Relaxed point defects in AcVO4 (I41/amd)

Each is one defect in a periodic cell, named by the atoms that it adds and removes. Nearby atoms may have rearranged, and its site needn't be the most stable one. Unless it was free, the lattice is the bulk crystal's, which may come from another functional.

Si in place of one V atom (Ac8O32SiV7, charge -1), loosely relaxed in r2SCAN:
48
Lattice="0 7.6447 -6.7112 7.6447 0 -6.7112 -7.6447 0 -6.7112" pbc="T T T"
O -1.343 5.719 -16.996
O 1.339 5.72 -16.996
V -0.002 5.714 -15.909
O -3.804 7.061 -15.355
O 3.803 7.065 -15.353
O -0.002 4.378 -14.825
O -0.004 7.028 -14.81
V -3.822 5.732 -14.259
V 3.822 5.734 -14.259
Ac 0.003 1.907 -14.186
O -5.155 5.749 -13.169
O -2.491 5.714 -13.168
O 2.489 5.718 -13.169
O 5.154 5.753 -13.168
Ac 0.001 5.642 -12.528
O -0.002 0.618 -11.947
O 0 3.201 -11.949
O -3.829 3.252 -11.53
O 3.827 3.253 -11.533
Si -0.003 1.91 -10.91
Ac -3.824 5.737 -10.905
Ac 3.821 5.73 -10.911
O -1.343 5.743 -10.285
O 1.341 5.742 -10.284
O -1.293 1.912 -9.872
O 1.287 1.912 -9.871
Ac -3.726 1.912 -9.272
Ac 3.727 1.909 -9.291
V -0.001 5.749 -9.198
O -3.804 4.404 -8.641
O 3.804 4.401 -8.642
O -0.001 4.435 -8.099
O -0.001 7.086 -8.116
Ac -0.006 1.91 -7.63
O -5.126 1.91 -7.007
O -2.472 1.909 -6.984
O 2.474 1.912 -6.988
O 5.122 1.91 -7.01
V -3.814 1.911 -5.907
V 3.812 1.911 -5.907
Ac -0.002 5.826 -5.821
O 0.003 0.568 -5.278
O 0.002 3.254 -5.279
O -3.818 0.568 -4.821
O 3.815 0.572 -4.818
V 0.001 1.911 -4.19
O -1.345 1.912 -3.107
O 1.347 1.911 -3.107

Si in place of one V atom (Ac8O32SiV7, charge +1), loosely relaxed in r2SCAN:
48
Lattice="0 7.6447 -6.7112 7.6447 0 -6.7112 -7.6447 0 -6.7112" pbc="T T T"
O -1.339 5.717 -17.019
O 1.336 5.719 -17.021
V 0 5.719 -15.937
O -3.806 7.068 -15.349
O 3.804 7.068 -15.344
O -0.004 7.062 -14.857
O 0.002 4.392 -14.837
V -3.823 5.734 -14.259
V 3.822 5.734 -14.255
Ac -0.004 1.907 -14.247
O -2.487 5.718 -13.172
O 2.485 5.716 -13.17
O -5.16 5.751 -13.173
O 5.159 5.751 -13.169
Ac -0.001 5.711 -12.562
O -0.003 0.614 -11.912
O 0.004 3.206 -11.917
O -3.83 3.247 -11.508
O 3.835 3.248 -11.51
Si -0.001 1.911 -10.911
Ac -3.822 5.736 -10.904
Ac 3.823 5.734 -10.908
O -1.337 5.739 -10.311
O 1.338 5.745 -10.308
O -1.293 1.918 -9.903
O 1.293 1.908 -9.902
Ac 3.799 1.909 -9.251
Ac -3.797 1.912 -9.25
V -0.001 5.742 -9.226
O -3.803 4.398 -8.632
O 3.805 4.4 -8.637
O 0.004 4.4 -8.145
O -0.005 7.069 -8.127
Ac -0.003 1.906 -7.569
O -5.158 1.919 -6.963
O -2.485 1.901 -6.978
O 2.482 1.919 -6.979
O 5.153 1.903 -6.963
V -3.816 1.91 -5.884
V 3.812 1.912 -5.884
Ac -0.002 5.756 -5.849
O 0.001 0.575 -5.281
O 0.001 3.245 -5.283
O -3.821 0.577 -4.796
O 3.805 0.576 -4.797
V 0.001 1.91 -4.192
O -1.338 1.916 -3.105
O 1.339 1.906 -3.104

Si in place of one V atom (Ac8O32SiV7, atomic moments summing to 0.8 μB), loosely relaxed in r2SCAN:
48
Lattice="0 7.6447 -6.7112 7.6447 0 -6.7112 -7.6447 0 -6.7112" pbc="T T T"
O -1.336 5.719 -17.018
O 1.333 5.717 -17.018
V -0.002 5.722 -15.929
O -3.807 7.064 -15.352
O 3.805 7.067 -15.35
O -0.002 4.395 -14.828
O -0.002 7.06 -14.845
V -3.823 5.732 -14.258
V 3.822 5.734 -14.257
Ac 0.002 1.908 -14.246
O -5.158 5.747 -13.169
O -2.489 5.715 -13.169
O 2.486 5.72 -13.169
O 5.157 5.751 -13.168
Ac -0.001 5.714 -12.557
O -0.002 0.617 -11.914
O 0.001 3.204 -11.917
O -3.835 3.244 -11.51
O 3.831 3.246 -11.512
Si 0.001 1.911 -10.908
Ac -3.822 5.739 -10.904
Ac 3.821 5.73 -10.909
O -1.336 5.744 -10.306
O 1.335 5.743 -10.305
O -1.294 1.91 -9.902
O 1.292 1.912 -9.898
Ac 3.801 1.907 -9.262
Ac -3.799 1.911 -9.242
V -0.001 5.741 -9.217
O -3.806 4.4 -8.638
O 3.806 4.398 -8.639
O -0.002 4.403 -8.134
O -0.001 7.07 -8.119
Ac -0.007 1.909 -7.569
O -5.157 1.91 -6.972
O -2.485 1.909 -6.984
O 2.485 1.911 -6.988
O 5.152 1.911 -6.975
V -3.818 1.911 -5.891
V 3.816 1.911 -5.892
Ac -0.003 5.753 -5.852
O 0.003 0.578 -5.284
O 0.003 3.245 -5.286
O -3.813 0.576 -4.801
O 3.81 0.58 -4.798
V 0.001 1.911 -4.191
O -1.334 1.913 -3.102
O 1.338 1.912 -3.101
